Relaxed structures: amorphous Si0.9Ge0.1O2 on GaN

The learned potential PET-MAD made the insulator by melting and quenching. DFT then relaxed each cell, the stacks only partly.

A periodic stack with two interfaces, and hydrogen caps where the channel is cut (Ga120Ge4H18N120O89Si36), relaxed in r2SCAN:
387
Lattice="9.5674 5.5237 0 -9.5674 5.5237 0 0 0 47.1026" pbc="T T T"
Ga -1.543 2.724 0.025
Ga -6.37 5.447 0.03
Ga -3.132 5.538 0.075
Ga 0.012 5.49 0.065
Ga 3.232 5.503 0.092
Ga 1.622 8.236 0.145
N 0.027 1.756 0.607
N 1.629 4.537 0.565
N -6.368 7.322 0.568
N -3.205 7.379 0.627
N 3.275 7.372 0.601
N -1.593 10.109 0.605
N -4.73 4.632 0.668
N -1.569 4.581 0.71
N 4.797 4.598 0.699
N 6.414 7.343 0.655
N 0.024 7.352 0.688
N 1.62 10.067 0.745
Ga -6.378 7.362 2.548
Ga 0.004 1.828 2.564
Ga -7.974 4.603 2.641
Ga -4.778 4.609 2.601
Ga -1.595 4.597 2.623
Ga 1.597 4.584 2.567
Ga 4.792 4.6 2.616
Ga 7.974 4.604 2.568
Ga -3.197 7.369 2.584
Ga -0.004 7.367 2.618
Ga 3.21 7.372 2.595
Ga 6.383 7.361 2.586
N 0 0 3.237
N -4.784 2.762 3.237
N -1.595 2.762 3.237
N 1.595 2.762 3.237
N 4.784 2.762 3.237
N -6.378 5.524 3.237
N -3.189 5.524 3.237
N 0 5.524 3.237
N 3.189 5.524 3.237
N 6.378 5.524 3.237
N -1.595 8.286 3.237
N 1.595 8.286 3.237
Ga 0 0 5.194
Ga -4.784 2.762 5.194
Ga -1.595 2.762 5.194
Ga 1.595 2.762 5.194
Ga 4.784 2.762 5.194
Ga -6.378 5.524 5.194
Ga -3.189 5.524 5.194
Ga 0 5.524 5.194
Ga 3.189 5.524 5.194
Ga 6.378 5.524 5.194
Ga -1.595 8.286 5.194
Ga 1.595 8.286 5.194
N -3.189 1.841 5.835
N 0 1.841 5.835
N 3.189 1.841 5.835
N -7.973 4.603 5.835
N -4.784 4.603 5.835
N -1.595 4.603 5.835
N 1.595 4.603 5.835
N 4.784 4.603 5.835
N 7.973 4.603 5.835
N -3.189 7.365 5.835
N 0 7.365 5.835
N 3.189 7.365 5.835
Ga -3.189 1.841 7.792
Ga 0 1.841 7.792
Ga 3.189 1.841 7.792
Ga -7.973 4.603 7.792
Ga -4.784 4.603 7.792
Ga -1.595 4.603 7.792
Ga 1.595 4.603 7.792
Ga 4.784 4.603 7.792
Ga 7.973 4.603 7.792
Ga -3.189 7.365 7.792
Ga 0 7.365 7.792
Ga 3.189 7.365 7.792
N 0 0 8.432
N -4.784 2.762 8.432
N -1.595 2.762 8.432
N 1.595 2.762 8.432
N 4.784 2.762 8.432
N -6.378 5.524 8.432
N -3.189 5.524 8.432
N 0 5.524 8.432
N 3.189 5.524 8.432
N 6.378 5.524 8.432
N -1.595 8.286 8.432
N 1.595 8.286 8.432
Ga 0 0 10.389
Ga -4.784 2.762 10.389
Ga -1.595 2.762 10.389
Ga 1.595 2.762 10.389
Ga 4.784 2.762 10.389
Ga -6.378 5.524 10.389
Ga -3.189 5.524 10.389
Ga 0 5.524 10.389
Ga 3.189 5.524 10.389
Ga 6.378 5.524 10.389
Ga -1.595 8.286 10.389
Ga 1.595 8.286 10.389
N -3.189 1.841 11.029
N 0 1.841 11.029
N 3.189 1.841 11.029
N -7.973 4.603 11.029
N -4.784 4.603 11.029
N -1.595 4.603 11.029
N 1.595 4.603 11.029
N 4.784 4.603 11.029
N 7.973 4.603 11.029
N -3.189 7.365 11.029
N 0 7.365 11.029
N 3.189 7.365 11.029
H -3.189 1.841 12.049
H 0 1.841 12.049
H 3.189 1.841 12.049
H -7.973 4.603 12.049
H -1.595 4.603 12.049
H 4.784 4.603 12.049
H -3.189 7.365 12.049
H 0 7.365 12.049
H 3.189 7.365 12.049
H -3.189 1.841 16.009
H 0 1.841 16.009
H 3.189 1.841 16.009
H -7.973 4.603 16.009
H -1.595 4.603 16.009
H 4.784 4.603 16.009
H -3.189 7.365 16.009
H 0 7.365 16.009
H 3.189 7.365 16.009
N -3.189 1.841 17.029
N 0 1.841 17.029
N 3.189 1.841 17.029
N -7.973 4.603 17.029
N -4.784 4.603 17.029
N -1.595 4.603 17.029
N 1.595 4.603 17.029
N 4.784 4.603 17.029
N 7.973 4.603 17.029
N -3.189 7.365 17.029
N 0 7.365 17.029
N 3.189 7.365 17.029
Ga 0 0 17.669
Ga -4.784 2.762 17.669
Ga -1.595 2.762 17.669
Ga 1.595 2.762 17.669
Ga 4.784 2.762 17.669
Ga -6.378 5.524 17.669
Ga -3.189 5.524 17.669
Ga 0 5.524 17.669
Ga 3.189 5.524 17.669
Ga 6.378 5.524 17.669
Ga -1.595 8.286 17.669
Ga 1.595 8.286 17.669
N 0 0 19.626
N -4.784 2.762 19.626
N -1.595 2.762 19.626
N 1.595 2.762 19.626
N 4.784 2.762 19.626
N -6.378 5.524 19.626
N -3.189 5.524 19.626
N 0 5.524 19.626
N 3.189 5.524 19.626
N 6.378 5.524 19.626
N -1.595 8.286 19.626
N 1.595 8.286 19.626
Ga -3.189 1.841 20.266
Ga 0 1.841 20.266
Ga 3.189 1.841 20.266
Ga -7.973 4.603 20.266
Ga -4.784 4.603 20.266
Ga -1.595 4.603 20.266
Ga 1.595 4.603 20.266
Ga 4.784 4.603 20.266
Ga 7.973 4.603 20.266
Ga -3.189 7.365 20.266
Ga 0 7.365 20.266
Ga 3.189 7.365 20.266
N -3.189 1.841 22.223
N 0 1.841 22.223
N 3.189 1.841 22.223
N -7.973 4.603 22.223
N -4.784 4.603 22.223
N -1.595 4.603 22.223
N 1.595 4.603 22.223
N 4.784 4.603 22.223
N 7.973 4.603 22.223
N -3.189 7.365 22.223
N 0 7.365 22.223
N 3.189 7.365 22.223
Ga 0 0 22.863
Ga -4.784 2.762 22.863
Ga -1.595 2.762 22.863
Ga 1.595 2.762 22.863
Ga 4.784 2.762 22.863
Ga -6.378 5.524 22.863
Ga -3.189 5.524 22.863
Ga 0 5.524 22.863
Ga 3.189 5.524 22.863
Ga 6.378 5.524 22.863
Ga -1.595 8.286 22.863
Ga 1.595 8.286 22.863
N 0 0 24.82
N -4.784 2.762 24.82
N -1.595 2.762 24.82
N 1.595 2.762 24.82
N 4.784 2.762 24.82
N -6.378 5.524 24.82
N -3.189 5.524 24.82
N 0 5.524 24.82
N 3.189 5.524 24.82
N 6.378 5.524 24.82
N -1.595 8.286 24.82
N 1.595 8.286 24.82
Ga 0.008 1.846 25.428
Ga 3.196 1.852 25.444
Ga -4.774 4.602 25.445
Ga -1.596 4.625 25.445
Ga -1.605 10.111 25.415
Ga -7.957 4.593 25.487
Ga 1.589 4.608 25.465
Ga 4.775 4.612 25.473
Ga -3.198 7.365 25.463
Ga 0.005 7.359 25.524
Ga 3.179 7.374 25.509
Ga 6.339 7.373 25.461
N -4.778 4.633 27.337
N -1.614 10.093 27.337
N 3.175 1.91 27.357
N -1.611 4.609 27.404
N 1.549 4.593 27.395
N 4.766 4.68 27.408
N -3.224 7.37 27.38
N -0.041 1.843 27.457
N -3.307 1.911 27.451
N -7.973 4.638 27.497
N -0.008 7.327 27.513
N 3.119 7.403 27.457
Ga -1.674 2.768 27.803
Ga 9.504 5.497 27.851
Ga 1.622 2.777 28.039
Ga 4.771 2.795 28.048
Ga -6.321 5.61 28.013
Ga 6.385 5.553 28.021
Ga -0.019 5.467 28.119
Ga 3.139 5.543 28.055
Ga -3.24 5.556 28.059
Ga -1.635 8.257 28.069
Ga -4.939 2.883 28.159
Ga 1.562 8.303 28.26
O 7.278 5.893 29.602
O -5.682 6.016 29.655
O 4.947 3.259 29.771
O -5.649 3.424 29.782
O -2.862 5.454 29.815
O 2.578 5.613 29.784
O 1.603 2.721 29.865
O -1.765 8.275 29.855
O -0.185 4.801 29.985
O 1.149 8.615 30.003
O 4.933 6.393 30.484
Si -5.732 4.779 30.698
Si 0.617 3.486 30.816
Ge -3.232 8.473 30.76
Si 6.395 5.847 30.965
Si 3.437 6.065 31.066
O -0.565 2.581 31.407
Si -3.177 5.617 31.385
O -7.078 5.11 31.546
Si 1.241 8.044 31.506
Si -0.35 5.495 31.589
O 6.483 4.409 31.695
O -0.001 7.011 31.705
O -4.488 4.755 31.758
O 2.657 7.288 31.785
O -3.443 7.146 31.851
O 0.872 4.508 32.076
O 3.715 4.915 32.147
O -1.807 5.134 32.148
O 6.947 6.857 32.064
O -0.022 0.354 32.367
Si -1.104 1.548 32.54
Si -8.201 5.106 32.706
O 0.995 9.058 32.759
O 3.076 2.838 33.507
Si 3.603 4.375 33.645
O -1.355 1.928 34.101
O -7.618 5.792 34.061
O 5.107 4.244 34.261
O 2.566 5.388 34.407
O -2.255 7.972 34.643
Ge 2.316 1.848 34.694
O 7.617 5.004 34.78
Si 6.493 3.839 34.985
O 0.093 6.437 35.139
O 0.956 2.85 35.157
Si 7.786 6.497 35.362
Si 1.677 6.182 35.509
Si -1.381 7.001 35.639
O -2.313 5.681 35.891
O -6.278 7.185 36.137
O 2.296 7.623 36.062
O 6.426 6.846 36.17
O -0.563 1.151 36.429
Si 0.179 2.601 36.565
O 6.08 3.793 36.563
O -0.905 3.732 36.87
O 2.072 5.461 36.961
O -1.148 7.874 37.03
Si -2.252 4.59 37.092
O -3.52 3.589 37.283
Si 2.71 6.899 37.498
Si 5.849 7.513 37.539
Si 2.723 1.788 37.654
O 1.308 2.567 37.706
O 4.3 7.079 37.728
Ge -2.344 8.896 37.805
O -7.119 5.816 38.223
O -2.151 5.482 38.419
O 3.747 2.543 38.636
O 7.745 4.777 38.674
O 1.91 7.256 38.844
O 6.623 7.041 38.904
O -3.217 8.163 39.086
Ge -7.934 5.577 39.726
Si -4.64 7.715 39.674
O 1.005 9.506 39.715
Si 6.934 5.68 39.773
Si -2.84 5.61 39.858
O -4.372 6.138 39.852
O 0.476 1.28 40.126
Si 1.647 8.103 40.186
O 5.51 5.172 40.386
O -2.977 4.16 40.486
O -1.852 6.517 40.74
O 3.082 8.211 40.935
O -6.81 5.709 41.019
O 4.612 2.882 41.103
O 7.907 5.754 41.085
O 2.992 5.001 41.234
O 0.533 7.535 41.199
O 0.266 5.02 41.431
Si -0.468 1.283 41.45
O -1.228 2.676 41.541
Si 4.519 4.461 41.453
Si -0.543 6.422 41.646
Si -2.688 3.255 41.752
O 5.621 7.747 41.768
Si 4.159 8.341 42.124
Si 1.679 4.795 42.176
Si -6.604 5.293 42.546
O -5.265 4.38 42.557
O 0.375 1.149 42.837
O 1.771 3.366 42.859
O 4.84 4.709 43.035
O -1.113 6.585 43.145
O -2.662 4.015 43.166
O 1.805 9.791 43.156
O 1.67 5.941 43.332
O -6.633 6.64 43.419
O 3.711 7.5 43.414
Si 1.563 1.98 43.648
Si 2.61 6.784 44.285
Si 4.853 4.684 44.646
Si -2.807 3.797 44.743
Si -1.333 6.454 44.722
Si 1.682 9.679 44.764
O 1.343 2.21 45.208
O -2.671 5.447 45.235
O 3.446 5.681 45.23
O 1.824 7.973 45.175
O -1.567 2.972 45.332
O -4.188 3.247 45.333
O 4.535 3.253 45.293
O 6.094 5.455 45.286
O -1.687 7.886 45.325
O -6.587 4.796 45.446
O -0.068 5.709 45.376
O 0.3 10.162 45.403
Ga 1.591 2.66 46.954
Ga -4.665 2.821 47.053
Ga 4.772 2.782 47.061
Ga 6.383 5.52 47.096
Ga -1.576 8.278 47.088
Ga 0.05 10.941 47.069

A periodic stack with two interfaces, and hydrogen caps where the channel is cut (Ga120Ge4H18N120O89Si36), relaxed in r2SCAN:
387
Lattice="9.5674 5.5237 0 -9.5674 5.5237 0 0 0 47.5108" pbc="T T T"
Ga 1.556 2.749 0.009
Ga -4.738 2.757 0.022
Ga 1.609 8.192 0.018
Ga -1.611 2.743 0.097
Ga -9.517 5.506 0.078
Ga -3.202 5.509 0.117
Ga 3.284 5.528 0.147
Ga -4.79 8.273 0.055
N 1.612 4.6 0.592
N -6.421 7.323 0.551
N -0.028 7.327 0.635
N 6.38 7.302 0.644
N -1.573 10.098 0.575
N 1.638 10.057 0.599
N 0.017 1.844 0.729
N -4.792 4.608 0.686
N -1.611 4.594 0.663
N 4.876 4.577 0.657
N -3.2 7.339 0.71
N 3.239 7.386 0.713
Ga 0.004 1.844 2.632
Ga -4.791 4.605 2.602
Ga -1.597 4.605 2.605
Ga 1.591 4.601 2.576
Ga 4.812 4.602 2.592
Ga 7.966 4.6 2.55
Ga 6.372 7.347 2.58
Ga -6.388 7.351 2.554
Ga -3.187 7.363 2.619
Ga -0.008 7.361 2.578
Ga 3.197 7.38 2.62
Ga 1.611 10.115 2.563
N 0 0 3.237
N -4.784 2.762 3.237
N -1.595 2.762 3.237
N 1.595 2.762 3.237
N 4.784 2.762 3.237
N -6.378 5.524 3.237
N -3.189 5.524 3.237
N 0 5.524 3.237
N 3.189 5.524 3.237
N 6.378 5.524 3.237
N -1.595 8.286 3.237
N 1.595 8.286 3.237
Ga 0 0 5.194
Ga -4.784 2.762 5.194
Ga -1.595 2.762 5.194
Ga 1.595 2.762 5.194
Ga 4.784 2.762 5.194
Ga -6.378 5.524 5.194
Ga -3.189 5.524 5.194
Ga 0 5.524 5.194
Ga 3.189 5.524 5.194
Ga 6.378 5.524 5.194
Ga -1.595 8.286 5.194
Ga 1.595 8.286 5.194
N -3.189 1.841 5.834
N 0 1.841 5.834
N 3.189 1.841 5.834
N -7.973 4.603 5.834
N -4.784 4.603 5.834
N -1.595 4.603 5.834
N 1.595 4.603 5.834
N 4.784 4.603 5.834
N 7.973 4.603 5.834
N -3.189 7.365 5.834
N 0 7.365 5.834
N 3.189 7.365 5.834
Ga -3.189 1.841 7.792
Ga 0 1.841 7.792
Ga 3.189 1.841 7.792
Ga -7.973 4.603 7.792
Ga -4.784 4.603 7.792
Ga -1.595 4.603 7.792
Ga 1.595 4.603 7.792
Ga 4.784 4.603 7.792
Ga 7.973 4.603 7.792
Ga -3.189 7.365 7.792
Ga 0 7.365 7.792
Ga 3.189 7.365 7.792
N 0 0 8.432
N -4.784 2.762 8.432
N -1.595 2.762 8.432
N 1.595 2.762 8.432
N 4.784 2.762 8.432
N -6.378 5.524 8.432
N -3.189 5.524 8.432
N 0 5.524 8.432
N 3.189 5.524 8.432
N 6.378 5.524 8.432
N -1.595 8.286 8.432
N 1.595 8.286 8.432
Ga 0 0 10.389
Ga -4.784 2.762 10.389
Ga -1.595 2.762 10.389
Ga 1.595 2.762 10.389
Ga 4.784 2.762 10.389
Ga -6.378 5.524 10.389
Ga -3.189 5.524 10.389
Ga 0 5.524 10.389
Ga 3.189 5.524 10.389
Ga 6.378 5.524 10.389
Ga -1.595 8.286 10.389
Ga 1.595 8.286 10.389
N -3.189 1.841 11.029
N 0 1.841 11.029
N 3.189 1.841 11.029
N -7.973 4.603 11.029
N -4.784 4.603 11.029
N -1.595 4.603 11.029
N 1.595 4.603 11.029
N 4.784 4.603 11.029
N 7.973 4.603 11.029
N -3.189 7.365 11.029
N 0 7.365 11.029
N 3.189 7.365 11.029
H -3.189 1.841 12.049
H 0 1.841 12.049
H 3.189 1.841 12.049
H -7.973 4.603 12.049
H -1.595 4.603 12.049
H 4.784 4.603 12.049
H -3.189 7.365 12.049
H 0 7.365 12.049
H 3.189 7.365 12.049
H -3.189 1.841 16.009
H 0 1.841 16.009
H 3.189 1.841 16.009
H -7.973 4.603 16.009
H -1.595 4.603 16.009
H 4.784 4.603 16.009
H -3.189 7.365 16.009
H 0 7.365 16.009
H 3.189 7.365 16.009
N -3.189 1.841 17.029
N 0 1.841 17.029
N 3.189 1.841 17.029
N -7.973 4.603 17.029
N -4.784 4.603 17.029
N -1.595 4.603 17.029
N 1.595 4.603 17.029
N 4.784 4.603 17.029
N 7.973 4.603 17.029
N -3.189 7.365 17.029
N 0 7.365 17.029
N 3.189 7.365 17.029
Ga 0 0 17.669
Ga -4.784 2.762 17.669
Ga -1.595 2.762 17.669
Ga 1.595 2.762 17.669
Ga 4.784 2.762 17.669
Ga -6.378 5.524 17.669
Ga -3.189 5.524 17.669
Ga 0 5.524 17.669
Ga 3.189 5.524 17.669
Ga 6.378 5.524 17.669
Ga -1.595 8.286 17.669
Ga 1.595 8.286 17.669
N 0 0 19.626
N -4.784 2.762 19.626
N -1.595 2.762 19.626
N 1.595 2.762 19.626
N 4.784 2.762 19.626
N -6.378 5.524 19.626
N -3.189 5.524 19.626
N 0 5.524 19.626
N 3.189 5.524 19.626
N 6.378 5.524 19.626
N -1.595 8.286 19.626
N 1.595 8.286 19.626
Ga -3.189 1.841 20.266
Ga 0 1.841 20.266
Ga 3.189 1.841 20.266
Ga -7.973 4.603 20.266
Ga -4.784 4.603 20.266
Ga -1.595 4.603 20.266
Ga 1.595 4.603 20.266
Ga 4.784 4.603 20.266
Ga 7.973 4.603 20.266
Ga -3.189 7.365 20.266
Ga 0 7.365 20.266
Ga 3.189 7.365 20.266
N -3.189 1.841 22.223
N 0 1.841 22.223
N 3.189 1.841 22.223
N -7.973 4.603 22.223
N -4.784 4.603 22.223
N -1.595 4.603 22.223
N 1.595 4.603 22.223
N 4.784 4.603 22.223
N 7.973 4.603 22.223
N -3.189 7.365 22.223
N 0 7.365 22.223
N 3.189 7.365 22.223
Ga 0 0 22.863
Ga -4.784 2.762 22.863
Ga -1.595 2.762 22.863
Ga 1.595 2.762 22.863
Ga 4.784 2.762 22.863
Ga -6.378 5.524 22.863
Ga -3.189 5.524 22.863
Ga 0 5.524 22.863
Ga 3.189 5.524 22.863
Ga 6.378 5.524 22.863
Ga -1.595 8.286 22.863
Ga 1.595 8.286 22.863
N 0 0 24.82
N -4.784 2.762 24.82
N -1.595 2.762 24.82
N 1.595 2.762 24.82
N 4.784 2.762 24.82
N -6.378 5.524 24.82
N -3.189 5.524 24.82
N 0 5.524 24.82
N 3.189 5.524 24.82
N 6.378 5.524 24.82
N -1.595 8.286 24.82
N 1.595 8.286 24.82
Ga -0.005 1.844 25.39
Ga -4.773 4.6 25.448
Ga 7.963 4.606 25.398
Ga -6.372 7.363 25.416
Ga 1.59 10.122 25.421
Ga -1.586 4.632 25.49
Ga 1.601 4.622 25.486
Ga 4.775 4.596 25.492
Ga -3.194 7.384 25.487
Ga -0.002 7.354 25.501
Ga 3.193 7.352 25.5
Ga 6.364 7.372 25.472
N -0.026 1.863 27.311
N 7.948 4.658 27.291
N -3.24 1.894 27.447
N -4.772 4.63 27.389
N 4.768 4.572 27.447
N -6.404 7.331 27.355
N 1.563 10.135 27.37
N 1.625 4.604 27.46
N -1.58 4.694 27.466
N -0.009 7.339 27.478
N 3.181 7.331 27.458
N -3.201 7.448 27.452
Ga -1.624 2.824 27.938
Ga 1.577 2.752 27.869
Ga -6.388 5.489 27.907
Ga 9.529 5.541 27.863
Ga 6.348 5.542 28.003
Ga 1.575 8.278 28.048
Ga -1.572 8.366 28.028
Ga 4.718 2.739 28.127
Ga -4.835 2.803 28.123
Ga -3.205 5.595 28.068
Ga 3.221 5.501 28.217
Ga 0.065 5.512 28.257
O -1.151 2.96 29.693
O -1.233 8.998 29.707
O -0.352 0.368 29.806
O 1.449 2.162 29.784
O 6.609 5.544 29.803
O -3.527 5.933 29.818
O 1.741 8.615 29.814
O 4.054 2.396 29.86
O -5.154 3.206 29.887
O -6.599 5.433 29.941
O 3.652 5.301 29.973
O 0.751 5.357 29.999
Si -0.132 1.949 30.331
Si 7.929 4.851 30.363
Si -6.683 7.026 30.442
Si 3.032 9.263 30.494
O -1.188 6.684 30.739
Si -2.765 6.587 31.047
Si 0.141 6.005 31.354
O -3.119 8.107 31.479
Si 3.83 5.173 31.55
O -0.252 2 31.913
O 8.045 4.967 31.975
O -7.008 6.995 32.002
O 2.844 9.081 32.103
O 2.758 4.089 32.227
O 5.26 4.707 32.176
O 3.657 6.615 32.241
O 1.092 7.037 32.19
O -3.021 5.681 32.365
O -0.459 5.034 32.553
Si 2.51 7.598 32.746
Si -3.783 8.828 32.75
Ge -0.936 0.769 32.931
Si 3.013 2.68 33.004
O -5.006 7.917 33.244
Si -1.822 5.357 33.388
O -9.105 5.733 33.764
O -2.123 1.439 34.019
O -2.919 8.933 34.114
O -2.36 4.105 34.239
O -1.579 6.639 34.367
O 2.618 7.582 34.383
O 2.386 2.564 34.465
O -0.098 2.925 34.654
O -0.51 9.037 34.728
Si -1.685 2.78 34.836
Si -1.803 8.122 34.94
Si 0.339 10.344 35.071
O 1.76 9.722 35.395
Si 1.273 3.111 35.461
O 1.51 4.676 35.791
Si 2.128 8.199 35.788
O -0.185 0.209 36.312
O -1.995 2.741 36.414
O 1.042 7.149 36.465
O -1.999 8.076 36.559
O -0.87 5.175 36.828
O 1.24 2.302 36.861
Si 0.718 5.593 36.864
O 3.108 8.619 37.042
Si 0.748 0.883 37.479
Si -1.743 3.958 37.468
O -7.505 5.52 37.729
O -3.209 4.365 37.99
Si -1.537 8.678 37.973
Si -6.714 4.236 38.176
O -0.109 9.52 38.218
O 1.24 5.208 38.333
O 6.862 4.186 38.413
O -0.962 3.404 38.75
O 0.095 1.093 38.938
O -5.484 4.816 39.016
O -1.01 7.502 39.062
O 4.413 7.721 39.081
O 7.072 6.845 39.231
Ge -4.17 3.692 39.266
O 2.105 8.862 39.49
Si -1.05 2.03 39.593
Si 6.67 5.299 39.591
Ge 0.278 8.592 39.704
Si 1.542 5.07 39.904
O 5.147 5.145 40.07
O 2.765 4.058 40.178
Si 3.216 7.67 40.173
O 2.048 6.582 40.261
O 7.749 4.996 40.741
O -3.496 3.583 40.838
O 0.297 4.785 40.855
Si 4.127 4.308 41.035
O -0.8 2.441 41.128
O -3.941 6.016 41.398
O 0.103 9.007 41.377
O 4.693 2.894 41.497
O -2.285 8.063 41.487
O 3.872 7.947 41.576
Si -1.456 9.393 41.847
Si -0.539 3.861 41.91
Si -3.686 7.474 42.029
Si -3.447 4.642 42.099
O 3.841 5.249 42.296
O -1.861 4.662 42.369
Ge 4.439 6.804 42.834
O 6.146 6.623 43.072
O 0.251 3.654 43.278
O -1.865 9.944 43.276
O -4.297 4.367 43.444
O -3.554 7.301 43.596
O -0.904 1.185 43.812
Si 7.276 5.848 44.028
O 3.41 7.492 43.999
O 1.849 5.371 44.225
Si 0.715 4.338 44.686
Si -4.61 4.536 45.071
Si 2.59 6.575 45.056
Si -0.192 1.692 45.198
Si -3.358 7.354 45.194
O 1.118 2.849 45.433
O -6.011 5.172 45.549
O 6.765 5.523 45.498
O -3.457 5.691 45.647
O -0.255 5.108 45.68
O -1.936 7.869 45.708
O -1.402 2.509 45.841
O -4.293 3.149 45.791
O 1.59 7.556 45.82
O -4.63 8.125 45.767
O 0.436 0.382 45.859
O 3.685 5.79 45.923
Ga 6.425 5.515 47.331
Ga -6.364 5.457 47.363
Ga -0.032 5.507 47.455
Ga -1.615 8.238 47.485
